Relaxed surfaces of Au3Ti3C2 (R-3m)

Miller indices refer to the conventional cell with roughly a = 3.1 Å, c = 81.7 Å. A slab's termination, or an adsorbate's site, needn't be the most stable one. Unless it was free, the lattice is the bulk crystal's, which may come from another functional.

A (0001) slab (6 Au, 4 C and 6 Ti atoms), relaxed in r2SCAN:
16
Lattice="3.0806 0 0 -1.5403 2.6679 0 0 0 39.5838" pbc="T T F"
Au 0 0 7.409
Ti 0 1.779 9.523
C 1.54 0.889 10.575
Ti 0 0 11.877
C 0 1.779 13.165
Ti 1.54 0.889 14.241
Au 0 0 16.381
Au 0 1.779 18.677
Au 1.54 0.889 20.907
Au 0 0 23.203
Ti 0 1.779 25.343
C 1.54 0.889 26.419
Ti 0 0 27.706
C 0 1.779 29.009
Ti 1.54 0.889 30.061
Au 0 0 32.175

A (0001) slab with O added as an adsorbate (18 Au, 12 C, 1 O and 18 Ti atoms), relaxed in r2SCAN with the first 39 atoms held:
49
Lattice="0 5.3358 0 -4.621 2.6679 0 0 0 39.5838" pbc="T T F"
Au 0 0 6.159
Au -1.54 2.668 6.159
Au -3.081 5.336 6.159
Ti -3.081 1.779 8.273
Ti 0 1.779 8.273
Ti -1.54 4.447 8.273
C -1.54 0.889 9.325
C -3.081 3.557 9.325
C 0 3.557 9.325
Ti 0 0 10.627
Ti -1.54 2.668 10.627
Ti -3.081 5.336 10.627
C -3.081 1.779 11.915
C 0 1.779 11.915
C -1.54 4.447 11.915
Ti -1.54 0.889 12.991
Ti -3.081 3.557 12.991
Ti 0 3.557 12.991
Au 0 0 15.131
Au -1.54 2.668 15.131
Au -3.081 5.336 15.131
Au -3.081 1.779 17.427
Au 0 1.779 17.427
Au -1.54 4.447 17.427
Au -1.54 0.889 19.657
Au -3.081 3.557 19.657
Au 0 3.557 19.657
Au 0 0 21.953
Au -1.54 2.668 21.953
Au -3.081 5.336 21.953
Ti -3.081 1.779 24.093
Ti 0 1.779 24.093
Ti -1.54 4.447 24.093
C -1.54 0.889 25.169
C -3.081 3.557 25.169
C 0 3.557 25.169
Ti 0 0 26.456
Ti -1.54 2.668 26.456
Ti -3.081 5.336 26.456
C -3.081 1.779 27.77
C 0 1.779 27.753
C -1.54 4.447 27.753
Ti -1.532 0.884 28.819
Ti -3.081 3.567 28.819
Ti -0.009 3.552 28.819
Au -0.105 0.061 30.951
Au -1.435 2.729 30.951
Au -3.081 5.214 30.951
O -3.081 1.779 32.031

A (0001) slab with O added as an adsorbate (18 Au, 12 C, 1 O and 18 Ti atoms), relaxed in r2SCAN with the first 39 atoms held:
49
Lattice="0 5.3358 0 -4.621 2.6679 0 0 0 39.5838" pbc="T T F"
Au 0 0 6.159
Au -1.54 2.668 6.159
Au -3.081 5.336 6.159
Ti -3.081 1.779 8.273
Ti 0 1.779 8.273
Ti -1.54 4.447 8.273
C -1.54 0.889 9.325
C -3.081 3.557 9.325
C 0 3.557 9.325
Ti 0 0 10.627
Ti -1.54 2.668 10.627
Ti -3.081 5.336 10.627
C -3.081 1.779 11.915
C 0 1.779 11.915
C -1.54 4.447 11.915
Ti -1.54 0.889 12.991
Ti -3.081 3.557 12.991
Ti 0 3.557 12.991
Au 0 0 15.131
Au -1.54 2.668 15.131
Au -3.081 5.336 15.131
Au -3.081 1.779 17.427
Au 0 1.779 17.427
Au -1.54 4.447 17.427
Au -1.54 0.889 19.657
Au -3.081 3.557 19.657
Au 0 3.557 19.657
Au 0 0 21.953
Au -1.54 2.668 21.953
Au -3.081 5.336 21.953
Ti -3.081 1.779 24.093
Ti 0 1.779 24.093
Ti -1.54 4.447 24.093
C -1.54 0.889 25.169
C -3.081 3.557 25.169
C 0 3.557 25.169
Ti 0 0 26.456
Ti -1.54 2.668 26.456
Ti -3.081 5.336 26.456
C -3.073 1.774 27.751
C -0.007 1.774 27.751
C -1.54 4.455 27.751
Ti -1.54 0.889 28.818
Ti -3.081 3.557 28.834
Ti 0 3.557 28.834
Au -4.591 2.65 30.941
Au -1.54 2.703 30.941
Au -3.111 5.318 30.941
O -1.54 0.889 32.188
